Relaxed structures from a DFT study of the hcp Ru(0001) / 12.3 F atoms per nm² / hcp Ru(0001) junction

They can include metastable forms and reference structures, such as a clean host or a free molecule. Learned potentials proposed many of the starting structures, and made any amorphous part.

The stack (F7Ru90), relaxed in r2SCAN under constraints:
97
Lattice="8.1131 0 0 -4.0565 7.0261 0 0 0 35" pbc="T T F"
Ru 0 1.561 6.5
Ru 2.704 1.561 6.5
Ru 5.409 1.561 6.5
Ru -1.352 3.903 6.5
Ru 1.352 3.903 6.5
Ru 4.057 3.903 6.5
Ru -2.704 6.245 6.5
Ru 0 6.245 6.5
Ru 2.704 6.245 6.5
Ru 0 0 8.631
Ru 2.704 0 8.631
Ru 5.409 0 8.631
Ru -1.352 2.342 8.631
Ru 1.352 2.342 8.631
Ru 4.057 2.342 8.631
Ru -2.704 4.684 8.631
Ru 0 4.684 8.631
Ru 2.704 4.684 8.631
Ru 0.007 1.557 10.757
Ru 2.701 1.557 10.783
Ru 5.404 1.557 10.759
Ru -1.354 3.901 10.767
Ru 1.352 3.891 10.751
Ru 4.052 3.898 10.759
Ru -0.01 6.248 10.751
Ru 2.702 6.242 10.769
Ru -2.701 6.25 10.756
Ru 0.005 0.002 12.916
Ru 2.709 0.028 12.932
Ru -1.349 2.344 12.881
Ru 1.379 2.333 12.93
Ru 4.034 2.329 12.931
Ru -2.702 4.685 12.881
Ru 0 4.683 12.89
Ru 2.694 4.673 12.895
Ru 1.337 7.022 12.895
Ru -0.027 1.556 14.933
Ru -1.367 3.893 14.903
Ru 1.331 3.919 14.932
Ru -2.719 6.221 14.933
Ru 0.004 6.218 14.932
Ru 2.693 6.238 14.943
Ru 5.486 1.55 14.957
Ru 4.085 3.971 14.957
F 2.664 1.531 16.887
Ru 4.355 2.507 16.901
F -0.018 1.562 16.982
F -1.754 3.664 16.975
F 1.285 3.879 16.978
F -2.709 6.219 16.982
F -0.05 6.191 16.977
F 2.685 6.231 16.991
Ru -0.008 1.558 19.034
Ru 2.7 1.557 19.005
Ru 5.444 1.564 19.031
Ru 1.353 3.904 19.027
Ru 4.079 3.929 19.03
Ru -2.71 6.234 19.034
Ru 0.003 6.243 19.027
Ru 2.705 6.243 19.038
Ru -1.364 3.894 19.057
Ru 0.002 0 21.061
Ru 2.713 0.003 21.052
Ru -1.342 2.343 21.082
Ru 1.36 2.347 21.053
Ru 4.068 2.348 21.056
Ru -2.698 4.69 21.081
Ru 0.01 4.689 21.069
Ru 2.701 4.684 21.079
Ru 1.352 7.022 21.079
Ru 0.009 1.561 23.22
Ru 2.705 1.559 23.22
Ru 5.413 1.559 23.223
Ru -1.348 3.904 23.23
Ru 1.356 3.899 23.224
Ru 4.059 3.905 23.223
Ru -2.698 6.249 23.22
Ru 0.001 6.247 23.224
Ru 2.709 6.245 23.222
Ru 0.004 0.002 25.355
Ru 2.709 0.002 25.355
Ru 5.413 0.002 25.355
Ru -1.348 2.344 25.355
Ru 1.356 2.344 25.355
Ru 4.061 2.344 25.355
Ru -2.7 4.686 25.355
Ru 0.004 4.686 25.355
Ru 2.709 4.686 25.355
Ru 0.004 1.563 27.486
Ru 2.709 1.563 27.486
Ru 5.413 1.563 27.486
Ru -1.348 3.905 27.486
Ru 1.356 3.905 27.486
Ru 4.061 3.905 27.486
Ru -2.7 6.247 27.486
Ru 0.004 6.247 27.486
Ru 2.709 6.247 27.486

The stack (F7Ru90), relaxed in r2SCAN under constraints:
97
Lattice="8.1131 0 0 -4.0565 7.0261 0 0 0 35" pbc="T T F"
Ru 0 1.561 6.5
Ru 2.704 1.561 6.5
Ru 5.409 1.561 6.5
Ru -1.352 3.903 6.5
Ru 1.352 3.903 6.5
Ru 4.057 3.903 6.5
Ru -2.704 6.245 6.5
Ru 0 6.245 6.5
Ru 2.704 6.245 6.5
Ru 0 0 8.631
Ru 2.704 0 8.631
Ru 5.409 0 8.631
Ru -1.352 2.342 8.631
Ru 1.352 2.342 8.631
Ru 4.057 2.342 8.631
Ru -2.704 4.684 8.631
Ru 0 4.684 8.631
Ru 2.704 4.684 8.631
Ru 0.005 1.556 10.76
Ru 2.701 1.556 10.765
Ru 5.406 1.557 10.762
Ru -1.351 3.906 10.764
Ru 1.352 3.899 10.764
Ru 4.057 3.903 10.76
Ru -2.703 6.246 10.768
Ru -0.004 6.244 10.763
Ru 2.708 6.244 10.762
Ru 4.054 2.341 12.909
Ru 6.755 2.349 12.911
Ru 1.356 2.35 12.923
Ru -2.698 4.686 12.921
Ru 0.005 4.687 12.911
Ru 2.694 4.689 12.919
Ru -1.348 7.023 12.936
Ru 1.352 7.018 12.903
Ru 4.054 7.018 12.924
Ru -0.003 1.559 14.915
Ru 4.061 3.896 14.93
Ru 2.713 1.563 14.958
Ru 5.389 1.576 14.95
Ru -1.375 3.885 14.989
Ru 1.347 3.905 14.963
Ru -2.701 6.238 14.958
Ru -0.001 6.249 14.967
Ru 2.701 6.254 14.959
F 2.716 1.6 17.025
F -0.144 1.665 17.022
F 1.396 3.92 17.023
F -2.735 6.279 17.014
F 0.032 6.328 17.024
F 2.706 6.283 17.021
F 4.336 3.724 17.051
Ru 6.171 2.683 17.161
Ru -1.367 4.027 19.043
Ru -0.016 1.595 19.104
Ru 2.658 1.605 19.08
Ru 1.324 3.941 19.074
Ru 4.019 3.937 19.11
Ru -2.733 6.278 19.07
Ru -0.023 6.281 19.067
Ru 2.688 6.267 19.078
Ru 2.687 0.046 21.09
Ru 8.073 0.044 21.101
Ru 5.387 0.078 21.085
Ru 1.324 2.395 21.111
Ru 4.045 2.372 21.102
Ru 6.7 2.392 21.096
Ru -0.019 4.733 21.12
Ru 2.664 4.731 21.116
Ru 5.381 4.726 21.113
Ru 5.379 1.61 23.228
Ru 1.323 3.949 23.239
Ru -2.734 6.297 23.241
Ru -0.032 1.61 23.252
Ru 2.678 1.609 23.253
Ru 4.028 3.947 23.261
Ru -1.38 3.952 23.253
Ru -0.025 6.3 23.256
Ru 2.672 6.297 23.254
Ru -0.028 0.052 25.38
Ru 2.676 0.052 25.38
Ru 5.38 0.052 25.38
Ru -1.38 2.394 25.38
Ru 1.324 2.394 25.38
Ru 4.028 2.394 25.38
Ru -2.733 4.736 25.38
Ru -0.028 4.736 25.38
Ru 2.676 4.736 25.38
Ru -0.028 1.613 27.511
Ru 2.676 1.613 27.511
Ru 5.38 1.613 27.511
Ru -1.38 3.955 27.511
Ru 1.324 3.955 27.511
Ru 4.028 3.955 27.511
Ru -2.733 6.297 27.511
Ru -0.028 6.297 27.511
Ru 2.676 6.297 27.511

The stack (F7Ru90), relaxed in r2SCAN under constraints:
97
Lattice="8.1131 0 0 -4.0565 7.0261 0 0 0 35" pbc="T T F"
Ru 0 1.561 6.5
Ru 2.704 1.561 6.5
Ru 5.409 1.561 6.5
Ru -1.352 3.903 6.5
Ru 1.352 3.903 6.5
Ru 4.057 3.903 6.5
Ru -2.704 6.245 6.5
Ru 0 6.245 6.5
Ru 2.704 6.245 6.5
Ru 0 0 8.631
Ru 2.704 0 8.631
Ru 5.409 0 8.631
Ru -1.352 2.342 8.631
Ru 1.352 2.342 8.631
Ru 4.057 2.342 8.631
Ru -2.704 4.684 8.631
Ru 0 4.684 8.631
Ru 2.704 4.684 8.631
Ru -0.003 1.559 10.763
Ru 2.705 1.56 10.759
Ru 5.412 1.555 10.76
Ru -1.352 3.896 10.757
Ru 1.351 3.903 10.765
Ru 4.059 3.9 10.76
Ru -2.703 6.24 10.759
Ru 0.002 6.239 10.761
Ru 2.702 6.241 10.769
Ru 1.35 2.337 12.912
Ru 4.062 2.331 12.915
Ru 6.758 2.318 12.942
Ru 0.001 4.669 12.936
Ru 2.7 4.673 12.932
Ru 5.412 4.666 12.923
Ru -1.35 7.019 12.907
Ru 1.356 7.008 12.945
Ru 4.05 7.018 12.92
Ru 0.018 1.531 14.948
Ru 2.705 1.555 14.923
Ru -1.35 3.874 14.943
Ru 4.06 3.887 14.934
Ru -2.698 6.237 14.919
Ru -0.013 6.218 14.944
Ru 5.402 1.514 14.963
Ru 1.357 3.913 14.958
Ru 2.722 6.24 14.968
F 1.234 1.347 16.833
F 4.139 1.33 16.832
F 5.387 3.699 16.849
F -1.305 6.068 16.828
F 3.917 6.069 16.836
F -0.039 3.695 16.857
F 2.652 3.697 16.852
Ru 6.712 1.342 18.931
Ru 1.295 1.358 18.909
Ru 4.038 1.352 18.912
Ru -0.042 3.702 18.915
Ru 2.656 3.707 18.912
Ru 5.374 3.696 18.908
Ru -1.378 6.048 18.904
Ru 1.323 6.055 18.93
Ru 3.99 6.054 18.912
Ru -0.041 0.577 20.942
Ru 2.661 0.576 20.935
Ru 5.367 0.575 20.949
Ru 1.31 2.917 20.937
Ru 4.015 2.919 20.938
Ru -2.745 5.261 20.939
Ru -0.045 5.26 20.947
Ru 2.661 5.258 20.942
Ru -1.396 2.919 20.95
Ru 1.31 1.358 23.096
Ru 4.011 1.359 23.099
Ru 6.718 1.358 23.101
Ru -0.042 3.699 23.098
Ru 2.661 3.698 23.096
Ru 5.364 3.701 23.095
Ru -1.397 6.044 23.095
Ru 1.309 6.041 23.1
Ru 4.015 6.041 23.098
Ru -0.044 0.574 25.23
Ru 2.66 0.574 25.23
Ru 5.365 0.574 25.23
Ru -1.396 2.916 25.23
Ru 1.308 2.916 25.23
Ru 4.013 2.916 25.23
Ru -2.748 5.258 25.23
Ru -0.044 5.258 25.23
Ru 2.66 5.258 25.23
Ru 1.308 1.355 27.361
Ru 4.013 1.355 27.361
Ru 6.717 1.355 27.361
Ru -0.044 3.697 27.361
Ru 2.66 3.697 27.361
Ru 5.365 3.697 27.361
Ru -1.396 6.039 27.361
Ru 1.308 6.039 27.361
Ru 4.013 6.039 27.361

One of the parted halves (F3Ru45), relaxed in r2SCAN with the first 18 atoms held:
48
Lattice="8.1131 0 0 -4.0565 7.0261 0 0 0 35" pbc="T T F"
Ru 0 1.561 6.5
Ru 2.704 1.561 6.5
Ru 5.409 1.561 6.5
Ru -1.352 3.903 6.5
Ru 1.352 3.903 6.5
Ru 4.057 3.903 6.5
Ru -2.704 6.245 6.5
Ru 0 6.245 6.5
Ru 2.704 6.245 6.5
Ru 0 0 8.631
Ru 2.704 0 8.631
Ru 5.409 0 8.631
Ru -1.352 2.342 8.631
Ru 1.352 2.342 8.631
Ru 4.057 2.342 8.631
Ru -2.704 4.684 8.631
Ru 0 4.684 8.631
Ru 2.704 4.684 8.631
Ru 2.704 1.561 10.745
Ru 0.003 1.561 10.762
Ru 5.406 1.561 10.762
Ru -1.352 3.902 10.765
Ru 1.353 3.898 10.761
Ru 4.056 3.898 10.761
Ru -2.702 6.247 10.762
Ru -0.002 6.247 10.762
Ru 2.704 6.245 10.761
Ru 0.011 0.005 12.922
Ru 2.704 0.015 12.933
Ru 5.397 0.005 12.922
Ru 1.366 2.33 12.931
Ru 4.041 2.33 12.931
Ru 6.761 2.34 12.899
Ru -2.703 4.682 12.902
Ru -0.002 4.682 12.902
Ru 2.704 4.67 12.911
Ru -1.352 3.905 14.923
Ru 2.704 6.222 14.924
Ru -0.035 1.58 14.97
Ru 2.704 1.557 14.959
Ru 5.443 1.58 14.97
Ru 1.33 3.912 14.96
Ru 4.079 3.912 14.96
Ru -2.699 6.215 14.968
Ru -0.006 6.215 14.967
F 4.256 5.346 16.603
F 1.163 5.351 16.601
F 6.759 1.356 16.656

One of the parted halves (F4Ru45), relaxed in r2SCAN with the first 18 atoms held:
49
Lattice="8.1131 0 0 -4.0565 7.0261 0 0 0 35" pbc="T T F"
Ru 1.352 0.759 25.368
Ru 4.057 0.759 25.368
Ru 6.761 0.759 25.368
Ru 0 3.101 25.368
Ru 2.704 3.101 25.368
Ru 5.409 3.101 25.368
Ru -1.352 5.443 25.368
Ru 1.352 5.443 25.368
Ru 4.057 5.443 25.368
Ru 0 1.54 27.499
Ru 2.704 1.54 27.499
Ru 5.409 1.54 27.499
Ru -1.352 3.882 27.499
Ru 1.352 3.882 27.499
Ru 4.057 3.882 27.499
Ru -2.704 6.224 27.499
Ru 0 6.224 27.499
Ru 2.704 6.224 27.499
F 1.344 2.332 17.431
F 6.338 2.587 17.358
F 3.156 4.906 17.357
F -1.368 6.548 17.362
Ru 5.426 1.577 19.027
Ru -0.042 6.217 19.028
Ru 2.731 6.192 19.026
Ru 0.025 1.533 19.059
Ru 2.698 1.565 19.056
Ru -1.385 3.837 19.052
Ru 1.331 3.864 19.057
Ru 4.035 3.934 19.053
Ru -2.649 6.218 19.055
Ru 4.067 0.75 21.061
Ru 1.347 0.755 21.087
Ru 6.749 0.754 21.061
Ru 0 3.107 21.086
Ru 2.711 3.098 21.084
Ru 5.399 3.093 21.089
Ru -1.341 5.437 21.089
Ru 1.356 5.455 21.061
Ru 4.055 5.454 21.09
Ru -0.002 1.537 23.24
Ru 2.709 1.541 23.238
Ru 5.406 1.537 23.237
Ru -1.354 3.879 23.236
Ru 1.35 3.886 23.239
Ru 4.055 3.885 23.237
Ru -2.701 6.224 23.237
Ru 0.004 6.222 23.237
Ru 2.704 6.228 23.238

One of the parted halves (F2Ru45), relaxed in r2SCAN with the first 18 atoms held:
47
Lattice="8.1131 0 0 -4.0565 7.0261 0 0 0 35" pbc="T T F"
Ru 0 1.561 6.5
Ru 2.704 1.561 6.5
Ru 5.409 1.561 6.5
Ru -1.352 3.903 6.5
Ru 1.352 3.903 6.5
Ru 4.057 3.903 6.5
Ru -2.704 6.245 6.5
Ru 0 6.245 6.5
Ru 2.704 6.245 6.5
Ru 0 0 8.631
Ru 2.704 0 8.631
Ru 5.409 0 8.631
Ru -1.352 2.342 8.631
Ru 1.352 2.342 8.631
Ru 4.057 2.342 8.631
Ru -2.704 4.684 8.631
Ru 0 4.684 8.631
Ru 2.704 4.684 8.631
Ru 0 1.558 10.763
Ru 2.704 1.558 10.763
Ru 5.408 1.559 10.762
Ru -1.357 3.904 10.761
Ru 1.352 3.906 10.762
Ru 4.061 3.905 10.761
Ru -2.704 6.242 10.75
Ru -0.001 6.242 10.759
Ru 2.705 6.242 10.759
Ru 1.351 2.335 12.896
Ru 4.059 2.342 12.902
Ru 6.759 2.342 12.901
Ru -2.703 4.696 12.936
Ru -0.004 4.69 12.925
Ru 2.708 4.69 12.923
Ru -4.047 7.022 12.918
Ru -1.359 7.022 12.92
Ru 1.352 7.025 12.907
Ru 5.407 1.528 14.94
Ru 2.701 6.275 14.949
Ru -0.029 1.57 14.97
Ru 2.728 1.568 14.969
Ru -1.342 3.886 14.972
Ru 1.362 3.928 14.951
Ru 4.051 3.893 14.967
Ru -2.703 6.256 14.957
Ru 0.007 6.273 14.951
F -0.237 2.97 16.621
F 2.833 3.034 16.601

One of the parted halves (F5Ru45), relaxed in r2SCAN with the first 18 atoms held:
50
Lattice="8.1131 0 0 -4.0565 7.0261 0 0 0 35" pbc="T T F"
Ru 1.352 0.759 25.368
Ru 4.057 0.759 25.368
Ru 6.761 0.759 25.368
Ru 0 3.101 25.368
Ru 2.704 3.101 25.368
Ru 5.409 3.101 25.368
Ru -1.352 5.443 25.368
Ru 1.352 5.443 25.368
Ru 4.057 5.443 25.368
Ru 0 1.54 27.499
Ru 2.704 1.54 27.499
Ru 5.409 1.54 27.499
Ru -1.352 3.882 27.499
Ru 1.352 3.882 27.499
Ru 4.057 3.882 27.499
Ru -2.704 6.224 27.499
Ru 0 6.224 27.499
Ru 2.704 6.224 27.499
F 5.001 0.408 17.348
F 1.934 2.462 17.349
F 5.237 4.065 17.343
F 4.058 7.006 17.427
F -0.005 4.664 17.54
Ru -1.452 3.827 18.972
Ru 1.454 3.834 18.972
Ru -0.003 6.336 18.972
Ru -0.015 1.498 19.064
Ru 5.401 1.496 19.082
Ru 2.671 1.569 19.081
Ru 4.099 3.893 19.08
Ru 2.751 6.234 19.065
Ru -2.733 6.262 19.066
Ru 0.006 3.12 21.036
Ru -1.338 5.429 21.037
Ru 1.334 5.44 21.037
Ru 1.362 0.754 21.099
Ru 4.048 0.752 21.097
Ru 6.762 0.77 21.099
Ru 2.703 3.112 21.097
Ru 5.418 3.096 21.098
Ru 4.048 5.437 21.098
Ru 0 1.547 23.235
Ru -1.344 3.88 23.23
Ru 1.35 3.889 23.23
Ru -2.697 6.221 23.234
Ru -0.005 6.219 23.23
Ru 2.699 6.22 23.235
Ru 2.699 1.541 23.251
Ru 5.41 1.535 23.252
Ru 4.06 3.886 23.252

One of the parted halves (F5Ru45), relaxed in r2SCAN with the first 18 atoms held:
50
Lattice="8.1131 0 0 -4.0565 7.0261 0 0 0 35" pbc="T T F"
Ru 0 1.561 6.5
Ru 2.704 1.561 6.5
Ru 5.409 1.561 6.5
Ru -1.352 3.903 6.5
Ru 1.352 3.903 6.5
Ru 4.057 3.903 6.5
Ru -2.704 6.245 6.5
Ru 0 6.245 6.5
Ru 2.704 6.245 6.5
Ru 0 0 8.631
Ru 2.704 0 8.631
Ru 5.409 0 8.631
Ru -1.352 2.342 8.631
Ru 1.352 2.342 8.631
Ru 4.057 2.342 8.631
Ru -2.704 4.684 8.631
Ru 0 4.684 8.631
Ru 2.704 4.684 8.631
Ru -1.349 3.899 10.748
Ru -2.71 6.244 10.748
Ru 0.001 6.25 10.748
Ru 0.007 1.564 10.765
Ru 2.699 1.566 10.769
Ru 5.403 1.566 10.764
Ru 1.36 3.905 10.769
Ru 4.054 3.896 10.769
Ru 2.704 6.238 10.764
Ru 0.008 0.005 12.9
Ru 2.695 0.007 12.902
Ru 6.753 2.349 12.901
Ru 0.01 4.69 12.901
Ru 5.407 4.674 12.902
Ru 1.353 7.016 12.9
Ru 4.038 2.346 12.962
Ru 1.366 2.357 12.962
Ru 2.71 4.665 12.963
Ru -0.03 1.524 14.933
Ru 5.456 1.553 14.932
Ru -1.31 3.893 14.917
Ru -2.739 6.216 14.919
Ru -0.009 6.291 14.917
Ru 2.687 6.288 14.933
Ru 2.701 1.449 15.027
Ru 1.253 3.959 15.027
Ru 4.158 3.954 15.029
F 2.705 3.123 16.459
F 6.76 0.777 16.57
F 3.645 0.349 16.651
F -0.171 3.705 16.654
F 4.65 5.316 16.653

One of the parted halves (F2Ru45), relaxed in r2SCAN with the first 18 atoms held:
47
Lattice="8.1131 0 0 -4.0565 7.0261 0 0 0 35" pbc="T T F"
Ru 1.352 0.759 25.368
Ru 4.057 0.759 25.368
Ru 6.761 0.759 25.368
Ru 0 3.101 25.368
Ru 2.704 3.101 25.368
Ru 5.409 3.101 25.368
Ru -1.352 5.443 25.368
Ru 1.352 5.443 25.368
Ru 4.057 5.443 25.368
Ru 0 1.54 27.499
Ru 2.704 1.54 27.499
Ru 5.409 1.54 27.499
Ru -1.352 3.882 27.499
Ru 1.352 3.882 27.499
Ru 4.057 3.882 27.499
Ru -2.704 6.224 27.499
Ru 0 6.224 27.499
Ru 2.704 6.224 27.499
F 2.228 4.928 17.341
F 4.045 2.271 17.408
Ru 0.013 1.544 19.04
Ru 2.722 1.53 19.031
Ru 5.404 1.546 19.039
Ru 1.348 3.919 19.027
Ru -2.677 6.228 19.045
Ru 2.694 6.198 19.019
Ru -1.326 3.896 19.052
Ru 4.099 3.87 19.056
Ru -0.032 6.215 19.063
Ru 1.348 0.76 21.074
Ru 4.059 0.758 21.098
Ru 6.775 0.761 21.06
Ru 0.004 3.088 21.083
Ru 2.697 3.1 21.103
Ru 5.418 3.101 21.083
Ru -1.352 5.442 21.091
Ru 1.355 5.445 21.102
Ru 4.06 5.453 21.071
Ru -0.001 1.54 23.247
Ru 2.702 1.542 23.236
Ru 5.413 1.539 23.239
Ru -1.352 3.882 23.241
Ru 1.35 3.884 23.236
Ru 4.059 3.886 23.237
Ru -2.707 6.225 23.24
Ru -0.001 6.227 23.236
Ru 2.705 6.23 23.237

One of the parted halves (F2Ru45), relaxed in r2SCAN with the first 18 atoms held:
47
Lattice="8.1131 0 0 -4.0565 7.0261 0 0 0 35" pbc="T T F"
Ru 0 1.561 6.5
Ru 2.704 1.561 6.5
Ru 5.409 1.561 6.5
Ru -1.352 3.903 6.5
Ru 1.352 3.903 6.5
Ru 4.057 3.903 6.5
Ru -2.704 6.245 6.5
Ru 0 6.245 6.5
Ru 2.704 6.245 6.5
Ru 0 0 8.631
Ru 2.704 0 8.631
Ru 5.409 0 8.631
Ru -1.352 2.342 8.631
Ru 1.352 2.342 8.631
Ru 4.057 2.342 8.631
Ru -2.704 4.684 8.631
Ru 0 4.684 8.631
Ru 2.704 4.684 8.631
Ru 0 1.559 10.756
Ru 2.704 1.557 10.765
Ru 5.409 1.559 10.756
Ru -1.352 3.901 10.76
Ru 1.349 3.903 10.763
Ru 4.06 3.903 10.763
Ru -2.705 6.244 10.76
Ru 0.001 6.244 10.76
Ru 2.704 6.245 10.756
Ru -0.001 0.001 12.924
Ru 2.704 0 12.923
Ru 5.41 0.001 12.924
Ru 1.344 2.337 12.899
Ru 4.065 2.336 12.899
Ru 6.761 2.339 12.925
Ru 0 4.683 12.923
Ru 2.704 4.693 12.899
Ru 5.408 4.683 12.923
Ru -0.02 1.547 14.955
Ru 5.429 1.547 14.955
Ru 2.705 1.585 14.954
Ru -1.351 3.901 14.967
Ru 1.378 3.889 14.953
Ru 4.031 3.889 14.953
Ru -2.706 6.245 14.966
Ru 0.003 6.244 14.966
Ru 2.705 6.269 14.956
F 2.706 3.117 16.598
F -1.349 5.453 16.595

One of the parted halves (F5Ru45), relaxed in r2SCAN with the first 18 atoms held:
50
Lattice="8.1131 0 0 -4.0565 7.0261 0 0 0 35" pbc="T T F"
Ru 1.352 0.759 25.368
Ru 4.057 0.759 25.368
Ru 6.761 0.759 25.368
Ru 0 3.101 25.368
Ru 2.704 3.101 25.368
Ru 5.409 3.101 25.368
Ru -1.352 5.443 25.368
Ru 1.352 5.443 25.368
Ru 4.057 5.443 25.368
Ru 0 1.54 27.499
Ru 2.704 1.54 27.499
Ru 5.409 1.54 27.499
Ru -1.352 3.882 27.499
Ru 1.352 3.882 27.499
Ru 4.057 3.882 27.499
Ru -2.704 6.224 27.499
Ru 0 6.224 27.499
Ru 2.704 6.224 27.499
F 4.82 0.127 17.347
F 1.521 1.741 17.347
F -2.29 5.097 17.347
F 2.704 4.666 17.429
F 6.76 2.323 17.539
Ru 0.099 1.485 18.973
Ru 5.308 1.49 18.971
Ru -1.349 3.994 18.972
Ru 2.663 1.551 19.081
Ru 1.383 3.92 19.066
Ru 4.01 3.891 19.067
Ru -2.696 6.18 19.082
Ru 2.721 6.182 19.066
Ru 0.034 6.253 19.081
Ru 6.755 0.778 21.036
Ru -0.014 3.087 21.038
Ru 5.428 3.098 21.038
Ru 1.343 0.754 21.098
Ru 4.058 0.77 21.098
Ru 2.713 3.095 21.099
Ru -1.343 5.437 21.097
Ru 1.343 5.438 21.099
Ru 4.056 5.454 21.099
Ru -0.008 1.538 23.23
Ru 5.411 1.547 23.23
Ru -1.346 3.877 23.231
Ru 1.345 3.88 23.234
Ru 4.062 3.878 23.235
Ru 2.705 6.231 23.235
Ru 2.701 1.544 23.251
Ru -2.706 6.22 23.252
Ru 0.005 6.225 23.251

One of the parted halves (F5Ru45), relaxed in r2SCAN with the first 18 atoms held:
50
Lattice="8.1131 0 0 -4.0565 7.0261 0 0 0 35" pbc="T T F"
Ru 0 1.561 6.5
Ru 2.704 1.561 6.5
Ru 5.409 1.561 6.5
Ru -1.352 3.903 6.5
Ru 1.352 3.903 6.5
Ru 4.057 3.903 6.5
Ru -2.704 6.245 6.5
Ru 0 6.245 6.5
Ru 2.704 6.245 6.5
Ru 0 0 8.631
Ru 2.704 0 8.631
Ru 5.409 0 8.631
Ru -1.352 2.342 8.631
Ru 1.352 2.342 8.631
Ru 4.057 2.342 8.631
Ru -2.704 4.684 8.631
Ru 0 4.684 8.631
Ru 2.704 4.684 8.631
Ru 5.413 1.557 10.748
Ru -1.35 3.908 10.748
Ru 4.052 3.902 10.748
Ru 0.008 1.563 10.769
Ru 2.703 1.554 10.769
Ru 1.353 3.896 10.764
Ru -2.709 6.25 10.768
Ru -0.005 6.249 10.764
Ru 2.712 6.248 10.765
Ru 5.402 0.006 12.901
Ru -1.341 2.347 12.901
Ru 4.057 2.331 12.901
Ru 0.003 4.673 12.901
Ru 2.715 4.689 12.901
Ru 5.401 4.69 12.902
Ru 0.015 0.014 12.962
Ru 2.687 0.003 12.961
Ru 1.36 2.323 12.963
Ru 5.452 1.551 14.918
Ru -1.359 3.947 14.917
Ru 1.338 3.945 14.934
Ru 4.025 3.874 14.918
Ru 0.048 6.236 14.933
Ru 2.676 6.208 14.934
Ru -0.097 1.616 15.026
Ru 2.808 1.611 15.028
Ru -2.704 6.133 15.027
F 1.354 0.78 16.459
F 1.352 5.461 16.571
F 6.596 1.359 16.652
F 3.291 2.975 16.65
F -1.761 5.034 16.65

One of the parted halves (F2Ru45), relaxed in r2SCAN with the first 18 atoms held:
47
Lattice="8.1131 0 0 -4.0565 7.0261 0 0 0 35" pbc="T T F"
Ru 1.352 0.759 25.368
Ru 4.057 0.759 25.368
Ru 6.761 0.759 25.368
Ru 0 3.101 25.368
Ru 2.704 3.101 25.368
Ru 5.409 3.101 25.368
Ru -1.352 5.443 25.368
Ru 1.352 5.443 25.368
Ru 4.057 5.443 25.368
Ru 0 1.54 27.499
Ru 2.704 1.54 27.499
Ru 5.409 1.54 27.499
Ru -1.352 3.882 27.499
Ru 1.352 3.882 27.499
Ru 4.057 3.882 27.499
Ru -2.704 6.224 27.499
Ru 0 6.224 27.499
Ru 2.704 6.224 27.499
F 1.358 2.334 17.405
F 5.406 4.661 17.401
Ru -0.001 1.539 19.033
Ru 2.707 1.54 19.033
Ru 5.41 1.515 19.044
Ru -1.377 3.895 19.047
Ru 1.354 3.883 19.032
Ru 4.083 3.895 19.048
Ru -2.704 6.2 19.046
Ru 0.021 6.236 19.045
Ru 2.684 6.236 19.045
Ru 1.353 0.759 21.077
Ru 4.058 0.757 21.075
Ru 6.761 0.757 21.075
Ru 0 3.102 21.076
Ru 2.705 3.101 21.078
Ru 5.409 3.092 21.1
Ru -1.344 5.448 21.101
Ru 1.353 5.446 21.076
Ru 4.049 5.448 21.101
Ru -0.001 1.541 23.239
Ru 2.705 1.541 23.24
Ru 5.409 1.539 23.243
Ru -1.349 3.882 23.237
Ru 1.352 3.884 23.239
Ru 4.054 3.882 23.236
Ru -2.704 6.228 23.235
Ru 0 6.226 23.244
Ru 2.704 6.226 23.244

One of the parted halves (F4Ru45), relaxed in r2SCAN with the first 18 atoms held:
49
Lattice="8.1131 0 0 -4.0565 7.0261 0 0 0 35" pbc="T T F"
Ru 0 1.561 6.5
Ru 2.704 1.561 6.5
Ru 5.409 1.561 6.5
Ru -1.352 3.903 6.5
Ru 1.352 3.903 6.5
Ru 4.057 3.903 6.5
Ru -2.704 6.245 6.5
Ru 0 6.245 6.5
Ru 2.704 6.245 6.5
Ru 0 0 8.631
Ru 2.704 0 8.631
Ru 5.409 0 8.631
Ru -1.352 2.342 8.631
Ru 1.352 2.342 8.631
Ru 4.057 2.342 8.631
Ru -2.704 4.684 8.631
Ru 0 4.684 8.631
Ru 2.704 4.684 8.631
Ru -0.001 1.556 10.762
Ru 2.707 1.561 10.762
Ru 5.413 1.563 10.762
Ru -1.354 3.899 10.76
Ru 1.35 3.9 10.763
Ru 4.055 3.905 10.763
Ru -2.706 6.248 10.759
Ru 0.005 6.244 10.761
Ru 2.701 6.248 10.762
Ru 2.699 0.004 12.912
Ru 5.419 0.009 12.939
Ru 8.1 0.004 12.938
Ru 1.35 2.33 12.909
Ru 4.068 2.347 12.91
Ru 6.764 2.33 12.938
Ru 0.006 4.687 12.915
Ru 2.694 4.692 12.91
Ru 5.408 4.677 12.913
Ru 2.76 1.567 14.944
Ru -1.373 3.921 14.942
Ru 1.33 3.851 14.946
Ru 4.023 3.948 14.947
Ru -0.008 6.22 14.942
Ru -2.679 6.252 14.94
Ru 0.026 1.593 14.973
Ru 5.367 1.567 14.972
Ru 2.722 6.207 14.973
F 4.04 1.241 16.637
F 0.445 2.882 16.641
F 3.626 5.193 16.642
F -1.364 5.456 16.568
